Relaxed structures: R-3m CdCl2(0001) on P63mc ZnO(0001)B

3 cells of CdCl2(0001) on 4 of ZnO(0001)B, with [1-100] along [11-20]; the film is strained by −2.8% and −2.8% in the plane and +3.1% along its normal. The learned potential PET-MAD placed the film on the substrate, for up to three pairs of terminations. DFT then relaxed up to 6 Å on each side of the interface, with the rest of the substrate held and the rest of the film rigid, and the same atoms of each slab alone.

The interface (12 Cd, 24 Cl, 36 O and 36 Zn atoms), relaxed in r2SCAN+rVV10:
108
Lattice="6.4641 0 0 3.232 5.5981 0 0 0 60.48" pbc="T T F"
Zn 3.262 1.895 7.614
Zn 6.437 1.898 7.619
Zn 4.85 4.635 7.619
O 1.617 0.942 7.874
O 4.85 0.963 7.887
O 3.241 3.739 7.886
O 6.46 3.741 7.89
Zn 4.848 0.887 9.821
Zn 3.189 3.76 9.825
Zn 6.507 3.761 9.827
Zn 1.617 0.937 9.958
O 3.239 1.874 10.5
O 6.459 1.873 10.501
O 4.848 4.663 10.501
O 8.081 4.67 10.539
Zn 3.232 1.866 12.476
Zn 6.464 1.866 12.476
Zn 4.848 4.665 12.476
Zn 8.08 4.665 12.476
O 1.616 0.933 13.101
O 4.848 0.933 13.101
O 3.232 3.732 13.101
O 6.464 3.732 13.101
Zn 1.616 0.933 15.076
Zn 4.848 0.933 15.076
Zn 3.232 3.732 15.076
Zn 6.464 3.732 15.076
O 3.232 1.866 15.702
O 6.464 1.866 15.702
O 4.848 4.665 15.702
O 8.08 4.665 15.702
Zn 3.232 1.866 17.677
Zn 6.464 1.866 17.677
Zn 4.848 4.665 17.677
Zn 8.08 4.665 17.677
O 1.616 0.933 18.303
O 4.848 0.933 18.303
O 3.232 3.732 18.303
O 6.464 3.732 18.303
Zn 1.616 0.933 20.278
Zn 4.848 0.933 20.278
Zn 3.232 3.732 20.278
Zn 6.464 3.732 20.278
O 3.232 1.866 20.904
O 6.464 1.866 20.904
O 4.848 4.665 20.904
O 8.08 4.665 20.904
Zn 3.232 1.866 22.879
Zn 6.464 1.866 22.879
Zn 4.848 4.665 22.879
Zn 8.08 4.665 22.879
O 1.616 0.933 23.505
O 4.848 0.933 23.505
O 3.232 3.732 23.505
O 6.464 3.732 23.505
Zn 4.847 0.931 25.441
Zn 1.615 0.886 25.486
Zn 3.267 3.752 25.486
Zn 6.427 3.751 25.486
O 3.228 1.866 26.035
O 6.466 1.865 26.035
O 8.079 4.66 26.04
O 4.847 4.66 26.279
Zn 3.333 1.803 27.976
Zn 6.361 1.802 27.975
Zn 8.078 4.783 27.981
Zn 4.846 4.659 28.35
O 4.847 0.934 28.675
O 1.615 1.036 28.74
O 3.131 3.673 28.758
O 6.561 3.672 28.756
Zn 1.614 2.792 29.65
Cl 4.822 0.611 31.933
Cl 4.811 4.351 31.935
Cl 1.588 2.5 31.994
Cd 2.705 0.556 33.44
Cd 5.823 2.482 33.447
Cd 2.693 4.416 33.472
Cl 0.541 0.663 34.932
Cl 3.698 2.482 34.935
Cl 6.983 4.312 34.941
Cl 2.667 0.618 37.925
Cl 5.899 2.484 37.925
Cl 2.667 4.35 37.925
Cd 0.512 0.619 39.422
Cd 3.744 2.485 39.422
Cd 6.976 4.351 39.422
Cl 4.823 0.621 40.918
Cl 1.591 2.487 40.918
Cl 4.823 4.353 40.918
Cl 0.512 0.618 43.895
Cl 3.744 2.484 43.895
Cl 6.976 4.35 43.895
Cd 4.822 0.619 45.392
Cd 1.589 2.485 45.392
Cd 4.822 4.351 45.392
Cl 2.668 0.621 46.888
Cl 5.9 2.487 46.888
Cl 2.668 4.353 46.888
Cl 4.82 0.619 49.874
Cl 1.588 2.485 49.874
Cl 4.82 4.351 49.874
Cd 2.665 0.619 51.366
Cd 5.897 2.485 51.366
Cd 2.665 4.351 51.366
Cl 0.51 0.62 52.864
Cl 3.742 2.486 52.864
Cl 6.974 4.352 52.864

The strained slab of R-3m CdCl2(0001) alone (12 Cd and 24 Cl atoms), relaxed in r2SCAN+rVV10:
36
Lattice="6.4641 0 0 3.232 5.5981 0 0 0 34.56" pbc="T T F"
Cl 4.825 0.62 6.815
Cl 1.593 2.486 6.813
Cl 4.827 4.35 6.814
Cd 2.672 0.621 8.313
Cd 5.905 2.486 8.313
Cd 2.673 4.354 8.311
Cl 0.518 0.622 9.806
Cl 3.752 2.488 9.804
Cl 6.983 4.354 9.805
Cl 2.673 0.622 12.808
Cl 5.905 2.488 12.808
Cl 2.673 4.354 12.808
Cd 0.518 0.623 14.305
Cd 3.75 2.489 14.305
Cd 6.982 4.355 14.305
Cl 4.828 0.625 15.801
Cl 1.596 2.491 15.801
Cl 4.828 4.357 15.801
Cl 0.518 0.622 18.778
Cl 3.75 2.488 18.778
Cl 6.982 4.354 18.778
Cd 4.827 0.623 20.274
Cd 1.595 2.489 20.274
Cd 4.827 4.355 20.274
Cl 2.674 0.625 21.771
Cl 5.906 2.491 21.771
Cl 2.674 4.357 21.771
Cl 4.826 0.623 24.757
Cl 1.594 2.489 24.757
Cl 4.826 4.355 24.757
Cd 2.671 0.623 26.249
Cd 5.903 2.489 26.249
Cd 2.671 4.355 26.249
Cl 0.516 0.624 27.747
Cl 3.748 2.49 27.747
Cl 6.98 4.356 27.747

The interface (12 Cd, 24 Cl, 36 O and 36 Zn atoms), relaxed in r2SCAN+rVV10:
108
Lattice="6.4641 0 0 3.232 5.5981 0 0 0 60.48" pbc="T T F"
O 6.467 0.006 7.242
Zn 1.461 0.849 8.269
Zn 5.008 0.848 8.267
Zn 3.236 3.92 8.265
O 3.234 1.876 8.7
Zn 6.466 3.741 8.904
O 6.464 1.903 9.161
O 4.874 4.66 9.165
O 8.056 4.659 9.163
Zn 3.234 1.869 10.78
Zn 6.466 1.839 11.11
Zn 4.822 4.685 11.115
Zn 8.108 4.684 11.112
O 1.668 0.968 11.646
O 4.8 0.967 11.645
O 3.234 3.676 11.645
O 6.465 3.735 11.682
Zn 1.616 0.933 13.625
Zn 4.848 0.933 13.625
Zn 3.232 3.732 13.625
Zn 6.464 3.732 13.625
O 3.232 1.866 14.25
O 6.464 1.866 14.25
O 4.848 4.665 14.25
O 8.08 4.665 14.25
Zn 3.232 1.866 16.226
Zn 6.464 1.866 16.226
Zn 4.848 4.665 16.226
Zn 8.08 4.665 16.226
O 1.616 0.933 16.851
O 4.848 0.933 16.851
O 3.232 3.732 16.851
O 6.464 3.732 16.851
Zn 1.616 0.933 18.827
Zn 4.848 0.933 18.827
Zn 3.232 3.732 18.827
Zn 6.464 3.732 18.827
O 3.232 1.866 19.452
O 6.464 1.866 19.452
O 4.848 4.665 19.452
O 8.08 4.665 19.452
Zn 3.232 1.866 21.428
Zn 6.464 1.866 21.428
Zn 4.848 4.665 21.428
Zn 8.08 4.665 21.428
O 1.616 0.933 22.053
O 4.848 0.933 22.053
O 3.232 3.732 22.053
O 6.464 3.732 22.053
Zn 1.616 0.933 24.029
Zn 4.848 0.933 24.029
Zn 3.232 3.732 24.029
Zn 6.464 3.732 24.029
O 3.232 1.866 24.654
O 6.464 1.866 24.654
O 4.848 4.665 24.654
O 8.08 4.665 24.654
Zn 3.22 1.862 26.622
Zn 6.478 1.856 26.622
Zn 4.853 4.681 26.622
Zn 8.082 4.665 26.616
O 1.619 0.934 27.206
O 4.847 0.918 27.27
O 3.223 3.743 27.269
O 6.481 3.737 27.268
Zn 1.621 0.935 29.236
Zn 4.842 1.189 29.212
Zn 3.462 3.616 29.212
Zn 6.252 3.597 29.211
O 6.494 1.839 29.764
O 3.199 1.861 29.765
O 4.865 4.704 29.764
Cl 8.103 4.692 32.193
Cl 1.64 0.958 32.392
Cl 4.874 2.826 32.377
Cd 5.945 0.952 33.807
Cd 2.713 2.837 33.804
Cd 5.961 4.693 33.81
Cl 3.812 0.942 35.302
Cl 7.041 2.852 35.302
Cl 3.769 4.69 35.302
Cl 5.962 0.974 38.291
Cl 2.73 2.84 38.291
Cl 5.962 4.706 38.291
Cd 3.807 0.976 39.788
Cd 7.039 2.842 39.788
Cd 3.807 4.708 39.788
Cl 1.653 0.977 41.284
Cl 4.885 2.843 41.284
Cl 8.117 4.709 41.284
Cl 3.807 0.974 44.261
Cl 7.039 2.84 44.261
Cl 3.807 4.706 44.261
Cd 1.652 0.976 45.758
Cd 4.884 2.842 45.758
Cd 8.116 4.708 45.758
Cl 5.963 0.977 47.254
Cl 2.731 2.843 47.254
Cl 5.963 4.709 47.254
Cl 1.651 0.975 50.24
Cl 4.883 2.841 50.24
Cl 8.115 4.707 50.24
Cd 5.96 0.975 51.732
Cd 2.728 2.841 51.732
Cd 5.96 4.707 51.732
Cl 3.805 0.976 53.23
Cl 7.037 2.842 53.23
Cl 3.805 4.708 53.23
